Relaxed point defects in Zr8Rh7Bi8 (F-43m)

Each is one defect in a periodic cell, named by the atoms that it adds and removes. Nearby atoms may have rearranged, and its site needn't be the most stable one. Unless it was free, the lattice is the bulk crystal's, which may come from another functional.

One Zr vacancy (Bi32Rh28Zr31), relaxed in r2SCAN:
91
Lattice="0 12.7493 0 -12.7493 0 0 0 0 12.7493" pbc="T T T"
Rh -6.371 0.01 0.01
Rh -12.74 6.378 0.01
Rh -3.189 9.56 0.009
Bi -1.445 1.543 1.543
Bi -4.836 4.828 1.535
Bi -7.921 7.913 1.535
Bi -11.206 11.304 1.543
Bi -8.102 1.587 1.587
Zr -4.78 1.604 1.604
Bi -11.162 4.647 1.587
Zr -7.975 4.774 1.558
Zr -1.6 4.753 1.631
Zr -11.145 7.969 1.604
Zr -4.791 7.958 1.577
Bi -1.585 7.962 1.586
Zr -7.996 11.149 1.631
Bi -4.788 11.164 1.586
Zr -1.557 11.192 1.573
Rh -6.395 3.178 3.178
Rh -9.572 6.355 3.178
Rh -3.211 6.409 3.187
Rh -6.34 9.538 3.187
Rh -0.019 9.559 3.181
Rh -3.19 12.73 3.181
Rh -0.125 3.302 3.302
Rh -9.447 12.624 3.302
Bi -11.162 1.587 4.647
Bi -4.836 1.535 4.828
Zr -7.975 1.558 4.774
Zr -1.6 1.631 4.753
Zr -11.191 4.774 4.774
Bi -7.976 4.773 4.773
Zr -4.788 4.755 4.755
Bi -11.214 7.913 4.828
Zr -7.995 7.961 4.755
Bi -4.791 7.958 4.798
Zr -1.585 7.978 4.782
Zr -11.118 11.149 4.753
Zr -4.772 11.164 4.782
Bi -1.572 11.177 4.784
Bi -1.599 4.887 4.887
Bi -7.863 11.151 4.887
Rh -12.74 0.01 6.378
Rh -9.572 3.178 6.355
Rh -3.211 3.187 6.409
Rh -6.38 6.369 6.369
Rh -9.562 9.538 6.409
Rh -3.183 9.566 6.362
Bi -7.921 1.535 7.913
Bi -11.214 4.828 7.913
Bi -1.541 7.918 7.918
Bi -4.831 11.209 7.918
Zr -11.145 1.604 7.969
Zr -4.791 1.577 7.958
Bi -1.585 1.586 7.962
Zr -7.995 4.755 7.961
Bi -4.791 4.798 7.958
Zr -1.585 4.782 7.978
Zr -11.172 7.958 7.958
Bi -7.951 7.958 7.958
Zr -4.765 7.984 7.984
Bi -11.163 11.164 7.962
Zr -7.967 11.164 7.978
Zr -1.598 11.151 7.979
Rh -6.34 3.187 9.538
Rh -9.562 6.409 9.538
Rh -3.189 0.009 9.56
Rh -0.019 3.181 9.559
Rh -3.183 6.362 9.566
Rh -12.74 9.56 9.56
Rh -6.387 9.566 9.566
Rh -9.569 12.73 9.559
Zr -7.996 1.631 11.149
Zr -11.118 4.753 11.149
Bi -4.788 1.586 11.164
Zr -1.557 1.573 11.192
Zr -4.772 4.782 11.164
Bi -1.572 4.784 11.177
Bi -7.863 4.887 11.151
Bi -4.831 7.918 11.209
Bi -11.163 7.962 11.164
Zr -7.967 7.978 11.164
Zr -1.598 7.979 11.151
Zr -11.176 11.192 11.192
Bi -7.965 11.177 11.177
Zr -4.771 11.151 11.151
Bi -1.541 11.208 11.208
Bi -11.206 1.543 11.304
Rh -9.447 3.302 12.624
Rh -3.19 3.181 12.73
Rh -9.569 9.559 12.73
